Relaxed structures from a DFT study of these cases:
- the reaction ZrCl3* + F* + HCl(g) → ZrCl4* + HF(g) at a top Zr atom (originally bonded to 6 F) on amorphous ZrF4
- the reaction ZrCl4* → Zr vacancy + ZrCl4(g) at a top Zr atom (originally bonded to 6 F) on amorphous ZrF4
- the reaction Zr* + 4 F* → Zr vacancy + ZrF4(g) at a top Zr atom (originally bonded to 6 F) on amorphous ZrF4
- the reaction Zr* + 4 F* + 4 HCl(g) → Zr vacancy + ZrCl4(g) + 4 HF(g) at a top Zr atom (originally bonded to 6 F) on amorphous ZrF4
- the reaction ZrCl3* + F* + SiCl4(g) → ZrCl4* + SiFCl3(g) at a top Zr atom (originally bonded to 6 F) on amorphous ZrF4
- the reaction Zr* + 4 F* + 4 SiCl4(g) → Zr vacancy + ZrCl4(g) + 4 SiFCl3(g) at a top Zr atom (originally bonded to 6 F) on amorphous ZrF4
- a top Zr atom (originally bonded to 6 F) carrying 3 Cl (the surface has 3 F fewer) on amorphous ZrF4
- a top Zr atom (originally bonded to 6 F) carrying 4 Cl (the surface has 4 F fewer) on amorphous ZrF4

They can include metastable forms and reference structures, such as a clean host or a free molecule. Learned potentials proposed many of the starting structures, and made any amorphous part.

A slab (Cl4F80Zr21), relaxed in r2SCAN+rVV10 with the first 29 atoms held:
105
Lattice="11.8 0 0 0 11.8 0 0 0 32.5" pbc="T T F"
F 5.17 3.667 6
F 0.532 4.225 6.299
F 5.885 0.834 6.603
F 3.021 1.759 6.646
F 0.841 9.251 6.901
F 9.832 0.775 7.142
Zr 4.769 2.257 7.186
F 8.232 7.753 7.41
F 10.081 3.403 7.685
F 5.358 6.38 7.696
F 0.776 6.566 7.722
Zr 11.765 4.638 8.037
F 10.121 5.927 7.964
F 6.467 2.883 8.49
F 3.026 7.664 8.563
Zr 1.106 8.451 8.568
F 0.235 2.608 8.72
F 3.941 3.478 8.74
F 10.767 8.273 8.673
F 2.725 10.107 8.707
Zr 10.246 1.605 8.767
F 4.37 0.72 8.857
F 1.751 4.505 8.991
F 11.655 0.06 9.06
Zr 8.93 7.241 9.077
F 4.989 9.115 9.229
Zr 4.928 7.051 9.395
F 8.822 0.213 9.552
F 8.221 5.291 9.582
F 6.927 7.45 9.734
F 8.54 9.279 9.72
F 8.901 2.826 9.785
Zr 4.113 10.896 9.949
F 6.298 10.959 9.998
F 11.202 4.916 10.113
F 5.772 5.209 10.11
F 0.645 9.703 10.081
F 3.424 5.912 10.16
Zr 7.024 3.529 10.313
F 0.828 7.112 10.253
Zr 3.112 3.912 10.583
F 2.219 11.666 10.557
F 2.144 2.31 10.834
F 10.871 1.413 10.859
F 5.007 3.059 10.899
F 10.039 7.063 10.881
F 7.008 1.686 10.983
Zr 8.081 10.813 11.044
F 10.263 10.57 11.078
Zr 0.262 11.548 11.141
F 3.493 9.5 11.344
F 4.499 0.274 11.549
F 4.95 7.489 11.484
F 1.434 4.745 11.565
Zr 11.726 6.121 11.836
F 7.722 4.068 12.132
F 8.823 0.388 12.305
F 2.424 7.223 12.26
F 8.198 9.185 12.255
F 3.767 4.505 12.457
F 0.877 10.179 12.501
F 6.537 11.029 12.473
F 10.134 5.095 12.579
F 0.732 0.962 12.729
F 11.683 7.924 12.767
F 8.042 6.66 12.96
Zr 3.84 8.281 13.094
Zr 5.2 0.433 13.639
F 3.151 0.805 13.63
F 5.104 2.521 13.641
F 5.925 8.344 13.638
F 4.312 10.246 13.566
F 10.582 10.962 13.573
F 9.226 2.623 13.831
F 0.582 5.699 13.762
F 6.235 4.995 13.904
Zr 8.414 4.778 14.021
F 7.136 1.084 14.082
F 4.186 6.527 14.127
F 2.23 8.804 14.241
Zr 7.899 8.356 14.294
F 9.911 8.475 14.305
Zr 9.194 0.618 14.448
F 0.383 3.29 14.363
Zr 0.074 9.442 14.402
F 2.779 3.101 14.484
Zr 4.374 4.381 14.515
F 8.241 10.498 14.471
Zr 1.441 1.427 14.807
F 1.209 11.13 14.802
F 11.13 1.105 15.016
F 10.197 4.916 15.053
F 8.218 6.497 15.259
F 5.194 11.774 15.442
F 7.8 3.85 15.531
Zr 0.303 4.864 15.79
F 10.984 10.169 15.926
Cl 0.3 7.532 16.03
F 7.126 8.691 15.972
F 2.674 0.884 16.129
F 5.16 3.705 16.065
F 8.754 0.749 16.252
Cl 2.742 5.415 16.258
Cl 0.829 2.722 16.994
Cl 11.071 5.246 17.871

A slab (Cl4F80Zr21), relaxed in r2SCAN+rVV10 with the first 29 atoms held:
105
Lattice="11.8 0 0 0 11.8 0 0 0 32.5" pbc="T T F"
F 5.17 3.667 6
F 0.532 4.225 6.299
F 5.885 0.834 6.603
F 3.021 1.759 6.646
F 0.841 9.251 6.901
F 9.832 0.775 7.142
Zr 4.769 2.257 7.186
F 8.232 7.753 7.41
F 10.081 3.403 7.685
F 5.358 6.38 7.696
F 0.776 6.566 7.722
Zr 11.765 4.638 8.037
F 10.121 5.927 7.964
F 6.467 2.883 8.49
F 3.026 7.664 8.563
Zr 1.106 8.451 8.568
F 0.235 2.608 8.72
F 3.941 3.478 8.74
F 10.767 8.273 8.673
F 2.725 10.107 8.707
Zr 10.246 1.605 8.767
F 4.37 0.72 8.857
F 1.751 4.505 8.991
F 11.655 0.06 9.06
Zr 8.93 7.241 9.077
F 4.989 9.115 9.229
Zr 4.928 7.051 9.395
F 8.822 0.213 9.552
F 8.221 5.291 9.582
F 6.927 7.45 9.734
F 8.54 9.279 9.723
F 8.901 2.826 9.785
Zr 4.113 10.895 9.949
F 6.299 10.958 9.999
F 11.202 4.917 10.113
F 5.771 5.209 10.11
F 0.645 9.704 10.081
F 3.423 5.912 10.159
Zr 7.024 3.529 10.314
F 0.827 7.112 10.253
Zr 3.112 3.912 10.583
F 2.22 11.667 10.557
F 2.144 2.31 10.834
F 10.871 1.414 10.859
F 5.008 3.058 10.898
F 10.038 7.063 10.881
F 7.009 1.686 10.983
Zr 8.082 10.814 11.046
F 10.263 10.572 11.081
Zr 0.263 11.549 11.14
F 3.492 9.5 11.344
F 4.5 0.273 11.548
F 4.949 7.489 11.484
F 1.435 4.745 11.564
Zr 11.726 6.121 11.837
F 7.721 4.07 12.132
F 8.824 0.39 12.306
F 2.422 7.224 12.26
F 8.199 9.187 12.258
F 3.769 4.508 12.455
F 0.872 10.18 12.502
F 6.538 11.03 12.474
F 10.135 5.094 12.579
F 0.729 0.963 12.729
F 11.679 7.923 12.77
F 8.044 6.661 12.962
Zr 3.839 8.28 13.094
Zr 5.198 0.434 13.639
F 3.15 0.804 13.628
F 5.101 2.521 13.638
F 5.925 8.343 13.637
F 4.312 10.246 13.565
F 10.577 10.959 13.581
F 9.223 2.628 13.833
F 0.584 5.698 13.762
F 6.234 4.995 13.905
Zr 8.413 4.779 14.022
F 7.134 1.086 14.083
F 4.183 6.527 14.128
F 2.228 8.807 14.24
Zr 7.897 8.357 14.297
F 9.91 8.476 14.313
Zr 9.191 0.619 14.45
F 0.378 3.291 14.363
Zr 0.073 9.442 14.405
F 2.775 3.103 14.476
Zr 4.372 4.381 14.514
F 8.237 10.5 14.475
Zr 1.439 1.428 14.806
F 1.208 11.132 14.802
F 11.127 1.106 15.016
F 10.196 4.923 15.053
F 8.212 6.499 15.261
F 5.193 11.774 15.442
F 7.8 3.854 15.535
Zr 0.302 4.864 15.79
F 10.992 10.166 15.935
Cl 0.303 7.529 16.03
F 7.12 8.694 15.973
F 2.677 0.889 16.125
F 5.158 3.698 16.061
F 8.752 0.751 16.254
Cl 2.743 5.41 16.26
Cl 0.827 2.72 16.993
Cl 11.072 5.245 17.872

A slab (Cl4F80Zr21), relaxed in r2SCAN+rVV10 with the first 29 atoms held:
105
Lattice="11.8 0 0 0 11.8 0 0 0 32.5" pbc="T T F"
F 5.17 3.667 6
F 0.532 4.225 6.299
F 5.885 0.834 6.603
F 3.021 1.759 6.646
F 0.841 9.251 6.901
F 9.832 0.775 7.142
Zr 4.769 2.257 7.186
F 8.232 7.753 7.41
F 10.081 3.403 7.685
F 5.358 6.38 7.696
F 0.776 6.566 7.722
Zr 11.765 4.638 8.037
F 10.121 5.927 7.964
F 6.467 2.883 8.49
F 3.026 7.664 8.563
Zr 1.106 8.451 8.568
F 0.235 2.608 8.72
F 3.941 3.478 8.74
F 10.767 8.273 8.673
F 2.725 10.107 8.707
Zr 10.246 1.605 8.767
F 4.37 0.72 8.857
F 1.751 4.505 8.991
F 11.655 0.06 9.06
Zr 8.93 7.241 9.077
F 4.989 9.115 9.229
Zr 4.928 7.051 9.395
F 8.822 0.213 9.552
F 8.221 5.291 9.582
F 6.947 7.473 9.719
F 8.589 9.28 9.746
F 8.907 2.826 9.792
Zr 4.153 10.897 9.942
F 6.343 10.929 10.043
F 11.142 4.895 10.133
F 5.815 5.216 10.066
F 3.436 5.859 10.058
F 0.665 9.717 10.081
Zr 7.022 3.531 10.316
F 0.76 7.113 10.261
F 2.049 2.302 10.449
F 2.291 11.669 10.577
Zr 3.097 3.876 10.656
F 10.885 1.417 10.859
F 5.031 3.047 10.896
F 9.96 7.057 10.93
F 7.047 1.686 11.025
F 10.324 10.602 11.112
Zr 8.15 10.797 11.065
Zr 0.325 11.583 11.089
F 3.585 9.58 11.396
F 5.027 7.541 11.452
F 4.574 0.258 11.595
F 1.416 4.848 11.594
Zr 11.609 6.109 11.811
F 7.638 4.069 12.185
F 4.255 5.044 12.204
F 2.525 7.306 12.209
F 8.387 9.192 12.308
F 8.893 0.356 12.363
F 0.91 10.238 12.492
F 6.631 10.97 12.513
F 3.029 3.103 12.635
F 10.055 4.981 12.635
F 0.789 0.997 12.682
F 11.703 7.993 12.681
F 8.101 6.611 13.012
Zr 3.96 8.27 13.086
F 6.111 8.399 13.547
F 5.267 2.458 13.649
Zr 5.304 0.363 13.657
F 3.224 0.658 13.717
F 4.444 10.215 13.692
F 10.66 10.886 13.713
F 9.227 2.595 13.849
F 0.199 5.856 13.791
F 6.17 4.911 14.045
Zr 4.231 4.269 14.075
Zr 8.382 4.699 14.091
F 2.379 5.123 14.051
F 7.212 0.966 14.199
F 4.318 6.68 14.173
F 2.263 8.813 14.198
Zr 8.005 8.308 14.319
Zr 0.194 9.379 14.362
Zr 9.281 0.592 14.488
F 10.059 8.327 14.464
F 8.365 10.446 14.541
F 0.756 3.267 14.576
Zr 1.553 1.36 14.713
F 1.323 11.095 14.781
F 11.221 1.183 14.923
F 3.152 2.73 15.074
F 8.133 6.413 15.3
F 5.102 0.146 15.508
F 7.661 3.668 15.505
Zr 1.039 5.064 15.643
Cl 10.324 4.751 15.838
F 7.191 8.665 15.974
F 11.283 9.944 16.026
Cl 0.826 7.428 16.236
F 8.932 0.692 16.314
Cl 3.759 5.089 16.428
F 1.646 1.169 16.567
Cl 0.968 4.091 17.76

A slab (Cl4F80Zr21), relaxed in r2SCAN+rVV10 with the first 29 atoms held:
105
Lattice="11.8 0 0 0 11.8 0 0 0 32.5" pbc="T T F"
F 5.17 3.667 6
F 0.532 4.225 6.299
F 5.885 0.834 6.603
F 3.021 1.759 6.646
F 0.841 9.251 6.901
F 9.832 0.775 7.142
Zr 4.769 2.257 7.186
F 8.232 7.753 7.41
F 10.081 3.403 7.685
F 5.358 6.38 7.696
F 0.776 6.566 7.722
Zr 11.765 4.638 8.037
F 10.121 5.927 7.964
F 6.467 2.883 8.49
F 3.026 7.664 8.563
Zr 1.106 8.451 8.568
F 0.235 2.608 8.72
F 3.941 3.478 8.74
F 10.767 8.273 8.673
F 2.725 10.107 8.707
Zr 10.246 1.605 8.767
F 4.37 0.72 8.857
F 1.751 4.505 8.991
F 11.655 0.06 9.06
Zr 8.93 7.241 9.077
F 4.989 9.115 9.229
Zr 4.928 7.051 9.395
F 8.822 0.213 9.552
F 8.221 5.291 9.582
F 6.931 7.454 9.723
F 8.553 9.274 9.733
F 8.88 2.811 9.763
Zr 4.125 10.896 9.952
F 6.31 10.95 10.019
F 11.158 4.891 10.119
F 5.782 5.216 10.115
F 0.652 9.705 10.07
F 3.431 5.907 10.173
Zr 7.015 3.529 10.31
F 0.81 7.106 10.269
Zr 3.09 3.91 10.587
F 2.247 11.666 10.55
F 2.113 2.309 10.794
F 10.88 1.421 10.858
F 4.998 3.078 10.91
F 10.003 7.037 10.898
F 6.992 1.692 11.008
F 10.282 10.588 11.085
Zr 8.112 10.815 11.053
Zr 0.29 11.559 11.143
F 3.531 9.527 11.366
F 1.404 4.767 11.55
F 4.974 7.501 11.475
F 4.512 0.281 11.571
Zr 11.665 6.1 11.824
F 7.844 4.036 12.074
F 8.858 0.399 12.311
F 2.502 7.223 12.306
F 8.306 9.216 12.282
F 3.681 4.425 12.494
F 0.869 10.142 12.477
F 6.577 11.034 12.483
F 0.798 0.92 12.707
F 10.105 5.054 12.693
F 11.665 7.912 12.753
F 8.143 6.689 12.95
Zr 3.902 8.305 13.114
F 6.03 8.505 13.525
Zr 5.259 0.453 13.64
F 6.221 5.037 13.579
F 4.321 10.308 13.612
F 10.602 10.914 13.622
F 3.206 0.929 13.681
F 5.222 2.559 13.679
F 0.427 5.689 13.734
F 9.24 2.634 13.857
Zr 8.344 4.776 13.992
F 7.187 1.044 14.122
F 4.421 6.675 14.166
F 2.258 8.808 14.246
F 0.96 3.287 14.257
Zr 7.926 8.375 14.301
Zr 9.263 0.627 14.441
F 9.941 8.42 14.41
Zr 0.124 9.397 14.396
Zr 4.476 4.414 14.498
F 8.289 10.505 14.503
F 1.26 11.102 14.731
F 2.622 5.284 14.769
F 11.219 1.169 14.881
Zr 1.558 1.363 14.918
F 3.238 2.923 15.193
F 7.971 6.44 15.231
F 7.413 3.714 15.264
F 5.157 0.097 15.464
Zr 0.853 4.876 15.709
Cl 10.151 4.77 15.86
Cl 0.417 7.452 16.03
F 7.139 8.716 15.97
F 11.129 10.11 15.971
F 5.08 4.834 16.21
F 8.899 0.764 16.263
F 2.532 0.666 16.362
Cl 0.638 2.693 16.975
Cl 2.041 5.385 17.68
